Relaxed structures from a DFT study of these cases:
- In in place of one Cu atom in the top plane of the Cu(100) surface
- In in place of one Cu atom 1.8 Å below the Cu(100) surface
- In in place of one Cu atom 3.6 Å below the Cu(100) surface
- In in place of one Cu atom 5.4 Å below the Cu(100) surface

They can include metastable forms, forms that only their symmetry keeps from distorting, and reference structures, such as a clean host or a free molecule. Many lattices were held, and may come from another functional. Learned potentials proposed many of the starting structures, and made any amorphous part.

A slab (62 Cu and 1 In atoms), relaxed in rev-vdW-DF2 with the first 18 atoms held:
63
Lattice="7.6515 0 0 0 7.6515 0 0 0 24.3" pbc="T T F"
Cu 1.275 1.275 5.5
Cu 3.826 1.275 5.5
Cu 6.376 1.275 5.5
Cu 1.275 3.826 5.5
Cu 3.826 3.826 5.5
Cu 6.376 3.826 5.5
Cu 1.275 6.376 5.5
Cu 3.826 6.376 5.5
Cu 6.376 6.376 5.5
Cu 0 0 7.303
Cu 2.55 0 7.303
Cu 5.101 0 7.303
Cu 0 2.55 7.303
Cu 2.55 2.55 7.303
Cu 5.101 2.55 7.303
Cu 0 5.101 7.303
Cu 2.55 5.101 7.303
Cu 5.101 5.101 7.303
Cu 1.273 1.273 9.108
Cu 3.828 1.273 9.108
Cu 6.376 1.275 9.109
Cu 1.273 3.828 9.108
Cu 3.828 3.828 9.108
Cu 6.376 3.826 9.109
Cu 1.275 6.376 9.109
Cu 3.826 6.376 9.109
Cu 6.376 6.376 9.108
Cu 2.549 0 10.91
Cu 0 2.549 10.91
Cu 2.549 2.549 10.894
Cu 5.1 2.549 10.91
Cu 2.549 5.1 10.91
Cu 5.103 5.103 10.915
Cu 7.648 5.103 10.916
Cu 5.103 7.648 10.916
Cu 7.648 7.648 10.916
Cu 1.278 1.278 12.71
Cu 3.821 1.278 12.71
Cu 6.374 1.276 12.713
Cu 1.278 3.821 12.71
Cu 3.821 3.821 12.71
Cu 6.374 3.822 12.713
Cu 1.276 6.374 12.713
Cu 3.823 6.374 12.713
Cu 6.375 6.374 12.739
Cu 2.548 0.004 14.51
Cu 0.004 2.547 14.51
Cu 2.549 2.549 14.523
Cu 5.097 2.548 14.51
Cu 2.548 5.097 14.51
Cu 5.101 5.101 14.518
Cu 7.648 5.1 14.517
Cu 5.101 7.647 14.517
Cu 7.648 7.647 14.517
Cu 1.273 1.273 16.28
Cu 3.827 1.274 16.28
Cu 6.374 1.314 16.283
Cu 1.274 3.827 16.28
Cu 3.828 3.828 16.281
Cu 6.376 3.774 16.283
Cu 1.316 6.374 16.283
Cu 3.776 6.376 16.283
In 6.372 6.369 16.843

A slab (62 Cu and 1 In atoms), relaxed in rev-vdW-DF2 with the first 18 atoms held:
63
Lattice="7.6515 0 0 0 7.6515 0 0 0 24.3" pbc="T T F"
Cu 1.275 1.275 5.5
Cu 3.826 1.275 5.5
Cu 6.376 1.275 5.5
Cu 1.275 3.826 5.5
Cu 3.826 3.826 5.5
Cu 6.376 3.826 5.5
Cu 1.275 6.376 5.5
Cu 3.826 6.376 5.5
Cu 6.376 6.376 5.5
Cu 0 0 7.303
Cu 2.55 0 7.303
Cu 5.101 0 7.303
Cu 0 2.55 7.303
Cu 2.55 2.55 7.303
Cu 5.101 2.55 7.303
Cu 0 5.101 7.303
Cu 2.55 5.101 7.303
Cu 5.101 5.101 7.303
Cu 1.275 1.275 9.113
Cu 3.826 1.276 9.108
Cu 6.376 1.275 9.113
Cu 1.276 3.826 9.108
Cu 3.826 3.826 9.105
Cu 6.376 3.826 9.108
Cu 1.275 6.377 9.113
Cu 3.826 6.376 9.108
Cu 6.376 6.377 9.113
Cu 0 0 10.923
Cu 2.557 0 10.914
Cu 5.095 0 10.914
Cu 0 2.557 10.914
Cu 2.557 2.557 10.912
Cu 5.094 2.557 10.912
Cu 0 5.095 10.914
Cu 2.557 5.095 10.912
Cu 5.095 5.095 10.912
Cu 1.306 1.307 12.701
Cu 3.826 1.283 12.738
Cu 6.345 1.307 12.701
Cu 1.282 3.827 12.738
Cu 3.826 3.826 12.747
Cu 6.369 3.826 12.738
Cu 1.307 6.346 12.701
Cu 6.345 6.346 12.701
Cu 3.826 6.37 12.738
In 0 0.001 14.618
Cu 2.608 0.001 14.586
Cu 5.043 0.001 14.586
Cu 0 2.61 14.586
Cu 2.552 2.553 14.574
Cu 5.099 2.553 14.574
Cu 0 5.044 14.586
Cu 2.552 5.101 14.574
Cu 5.1 5.1 14.574
Cu 3.826 3.827 16.345
Cu 1.333 1.337 16.447
Cu 3.825 1.289 16.368
Cu 6.317 1.335 16.447
Cu 1.288 3.829 16.368
Cu 6.363 3.827 16.368
Cu 1.335 6.321 16.447
Cu 6.318 6.319 16.448
Cu 3.827 6.364 16.367

A slab (62 Cu and 1 In atoms), relaxed in rev-vdW-DF2 with the first 18 atoms held:
63
Lattice="7.6515 0 0 0 7.6515 0 0 0 24.3" pbc="T T F"
Cu 1.275 1.275 5.5
Cu 3.826 1.275 5.5
Cu 6.376 1.275 5.5
Cu 1.275 3.826 5.5
Cu 3.826 3.826 5.5
Cu 6.376 3.826 5.5
Cu 1.275 6.376 5.5
Cu 3.826 6.376 5.5
Cu 6.376 6.376 5.5
Cu 0 0 7.303
Cu 2.55 0 7.303
Cu 5.101 0 7.303
Cu 0 2.55 7.303
Cu 2.55 2.55 7.303
Cu 5.101 2.55 7.303
Cu 0 5.101 7.303
Cu 2.55 5.101 7.303
Cu 5.101 5.101 7.303
Cu 1.276 1.277 9.12
Cu 3.833 1.277 9.112
Cu 6.37 1.277 9.111
Cu 1.277 3.833 9.112
Cu 3.835 3.835 9.113
Cu 6.369 3.835 9.112
Cu 1.277 6.371 9.111
Cu 3.835 6.369 9.112
Cu 6.369 6.369 9.111
Cu 2.588 2.588 10.898
Cu 5.103 2.558 10.943
Cu 7.617 2.588 10.897
Cu 2.557 5.103 10.943
Cu 7.647 5.103 10.943
Cu 2.588 7.617 10.897
Cu 5.103 7.647 10.942
Cu 7.617 7.617 10.896
Cu 5.103 5.103 10.96
In 1.276 1.277 12.799
Cu 3.887 1.277 12.798
Cu 6.319 1.278 12.798
Cu 3.832 3.832 12.797
Cu 6.375 3.832 12.797
Cu 1.278 3.887 12.798
Cu 1.278 6.319 12.798
Cu 3.832 6.375 12.797
Cu 6.376 6.376 12.797
Cu 5.105 5.105 14.632
Cu 2.592 2.592 14.697
Cu 5.105 2.561 14.651
Cu 7.618 2.593 14.698
Cu 2.561 5.105 14.651
Cu 7.647 5.105 14.651
Cu 2.592 7.618 14.698
Cu 5.105 7.647 14.651
Cu 7.618 7.617 14.699
Cu 1.281 1.281 16.406
Cu 3.843 1.28 16.43
Cu 6.369 1.28 16.43
Cu 1.28 3.843 16.43
Cu 3.845 3.845 16.436
Cu 6.366 3.845 16.436
Cu 1.28 6.369 16.43
Cu 3.845 6.366 16.436
Cu 6.366 6.366 16.436

A slab (62 Cu and 1 In atoms), relaxed in rev-vdW-DF2 with the first 18 atoms held:
63
Lattice="7.6515 0 0 0 7.6515 0 0 0 24.3" pbc="T T F"
Cu 1.275 1.275 5.5
Cu 3.826 1.275 5.5
Cu 6.376 1.275 5.5
Cu 1.275 3.826 5.5
Cu 3.826 3.826 5.5
Cu 6.376 3.826 5.5
Cu 1.275 6.376 5.5
Cu 3.826 6.376 5.5
Cu 6.376 6.376 5.5
Cu 0 0 7.303
Cu 2.55 0 7.303
Cu 5.101 0 7.303
Cu 0 2.55 7.303
Cu 2.55 2.55 7.303
Cu 5.101 2.55 7.303
Cu 0 5.101 7.303
Cu 2.55 5.101 7.303
Cu 5.101 5.101 7.303
Cu 1.309 1.309 9.092
Cu 3.826 1.282 9.133
Cu 6.343 1.309 9.092
Cu 1.282 3.826 9.133
Cu 3.826 3.826 9.141
Cu 6.37 3.826 9.133
Cu 1.309 6.343 9.092
Cu 6.343 6.343 9.092
Cu 3.826 6.37 9.133
In 0 0 10.991
Cu 2.611 0.001 10.988
Cu 5.04 0.001 10.988
Cu 0 2.611 10.988
Cu 2.553 2.554 10.984
Cu 5.098 2.554 10.984
Cu 0 5.041 10.988
Cu 2.553 5.099 10.984
Cu 5.098 5.099 10.984
Cu 3.825 1.285 12.838
Cu 1.284 3.826 12.838
Cu 3.826 3.827 12.823
Cu 6.367 3.826 12.838
Cu 3.826 6.368 12.838
Cu 1.313 1.314 12.884
Cu 6.338 1.314 12.884
Cu 1.313 6.339 12.884
Cu 6.338 6.339 12.884
Cu 0 0.001 14.657
Cu 2.559 0.001 14.672
Cu 5.091 0.001 14.672
Cu 0 2.561 14.672
Cu 2.56 2.561 14.676
Cu 5.091 2.561 14.676
Cu 0 5.093 14.672
Cu 2.56 5.092 14.676
Cu 5.091 5.092 14.676
Cu 1.275 1.276 16.419
Cu 3.825 1.277 16.437
Cu 6.376 1.276 16.419
Cu 1.276 3.827 16.437
Cu 3.826 3.827 16.448
Cu 6.375 3.827 16.437
Cu 1.275 6.377 16.419
Cu 3.825 6.376 16.437
Cu 6.376 6.377 16.419
